Relaxed surfaces of FeB (Cmcm)

Miller indices refer to the conventional cell with roughly a = 2.9 Å, b = 7.7 Å, c = 3.0 Å. A slab's termination, or an adsorbate's site, needn't be the most stable one. Unless it was free, the lattice is the bulk crystal's, which may come from another functional.

A (111) slab (10 B and 10 Fe atoms, net moment 20.9 μB), relaxed in r2SCAN:
20
Lattice="4.0647 0 0 -1.0379 3.9875 0 0 0 22.823" pbc="T T F"
B -0.003 3.721 7.086
Fe 1.058 1.821 7.336
B 3.093 2.375 7.543
Fe 3.024 0.211 7.635
B -0.102 1.573 9.008
Fe -0.008 3.703 9.235
Fe 1.982 2.11 9.608
B 3.066 0.26 9.799
B 2.98 3.434 11.054
Fe -0.001 1.588 11.186
Fe 0.952 3.95 11.637
B 2.036 2.104 11.769
B 2.987 1.29 13.024
Fe 3.034 3.428 13.215
Fe 0.959 1.834 13.588
B 1.053 3.965 13.815
Fe 3.029 1.339 15.188
B 1.923 3.162 15.28
Fe -0.107 3.717 15.487
B 0.954 1.817 15.737

A (111) slab with O added as an adsorbate (30 B, 30 Fe and 1 O atoms, net moment 62.8 μB), relaxed in r2SCAN with the first 30 atoms held:
61
Lattice="-5.1026 3.9875 0 -7.0916 -3.9875 0 0 0 22.823" pbc="T T F"
B -11.159 -0.267 5.836
B -7.095 -0.267 5.836
B -3.03 -0.267 5.836
Fe -6.034 -2.167 6.086
Fe -7.071 1.821 6.086
Fe -3.007 1.821 6.086
B -8.064 -1.612 6.293
B -3.999 -1.612 6.293
B -5.037 2.375 6.293
Fe -9.17 0.211 6.385
Fe -5.105 0.211 6.385
Fe -1.041 0.211 6.385
B -7.193 -2.414 7.758
B -8.231 1.573 7.758
B -4.166 1.573 7.758
Fe -11.164 -0.284 7.985
Fe -7.099 -0.284 7.985
Fe -3.034 -0.284 7.985
Fe -9.174 -1.878 8.358
Fe -5.11 -1.878 8.358
Fe -6.148 2.11 8.358
B -9.128 0.26 8.549
B -5.063 0.26 8.549
B -0.999 0.26 8.549
B -8.176 -0.554 9.804
B -4.111 -0.554 9.804
B -5.149 3.434 9.804
Fe -7.093 -2.4 9.936
Fe -8.13 1.588 9.936
Fe -4.066 1.588 9.936
Fe -10.205 -0.037 10.385
Fe -6.138 -0.04 10.383
Fe -2.074 -0.037 10.381
B -9.115 -1.88 10.516
B -5.051 -1.885 10.518
B -6.107 2.1 10.525
B -8.164 -2.702 11.764
B -9.194 1.293 11.778
B -5.149 1.283 11.767
Fe -8.121 -0.556 11.965
Fe -4.054 -0.567 11.963
Fe -5.104 3.423 11.961
Fe -6.136 -2.161 12.318
Fe -3.1 1.836 12.314
Fe -7.168 1.822 12.401
B -10.11 -0.02 12.542
B -6.05 -0.032 12.566
B -1.976 -0.027 12.557
Fe -8.124 -2.639 13.923
B -9.258 -0.859 13.912
Fe -9.179 1.307 13.923
Fe -5.076 1.352 13.882
B -5.169 -0.827 13.974
B -6.197 3.192 14.02
Fe -11.259 -0.272 14.236
Fe -3.142 -0.197 14.213
Fe -7.199 -0.297 14.334
B -6.133 -2.18 14.474
B -3.105 1.827 14.49
B -7.066 1.935 14.719
O -7.794 1.192 15.557

A (111) slab (30 B and 30 Fe atoms, net moment 62.2 μB), relaxed in r2SCAN with the first 30 atoms held:
60
Lattice="-5.1026 3.9875 0 -7.0916 -3.9875 0 0 0 22.823" pbc="T T F"
B -11.159 -0.267 5.836
B -7.095 -0.267 5.836
B -3.03 -0.267 5.836
Fe -6.034 -2.167 6.086
Fe -7.071 1.821 6.086
Fe -3.007 1.821 6.086
B -8.064 -1.612 6.293
B -3.999 -1.612 6.293
B -5.037 2.375 6.293
Fe -9.17 0.211 6.385
Fe -5.105 0.211 6.385
Fe -1.041 0.211 6.385
B -7.193 -2.414 7.758
B -8.231 1.573 7.758
B -4.166 1.573 7.758
Fe -11.164 -0.284 7.985
Fe -7.099 -0.284 7.985
Fe -3.034 -0.284 7.985
Fe -9.174 -1.878 8.358
Fe -5.11 -1.878 8.358
Fe -6.148 2.11 8.358
B -9.128 0.26 8.549
B -5.063 0.26 8.549
B -0.999 0.26 8.549
B -8.176 -0.554 9.804
B -4.111 -0.554 9.804
B -5.149 3.434 9.804
Fe -7.093 -2.4 9.936
Fe -8.13 1.588 9.936
Fe -4.066 1.588 9.936
Fe -10.203 -0.038 10.388
Fe -6.138 -0.039 10.388
Fe -2.074 -0.038 10.388
B -9.12 -1.885 10.518
B -5.055 -1.885 10.518
B -6.093 2.102 10.518
B -8.168 -2.698 11.773
B -9.205 1.289 11.774
B -5.141 1.289 11.774
Fe -8.122 -0.561 11.965
Fe -4.056 -0.56 11.966
Fe -5.094 3.427 11.965
Fe -6.132 -2.155 12.336
Fe -7.169 1.832 12.336
Fe -3.105 1.833 12.337
B -10.102 -0.024 12.566
B -6.037 -0.025 12.564
B -1.972 -0.025 12.566
Fe -8.125 -2.647 13.936
Fe -9.162 1.34 13.935
Fe -5.096 1.34 13.938
B -9.226 -0.824 14.034
B -5.161 -0.824 14.032
B -6.2 3.162 14.03
Fe -11.257 -0.273 14.232
Fe -7.192 -0.274 14.229
Fe -3.126 -0.272 14.235
B -6.134 -2.173 14.483
B -7.172 1.814 14.482
B -3.107 1.815 14.484
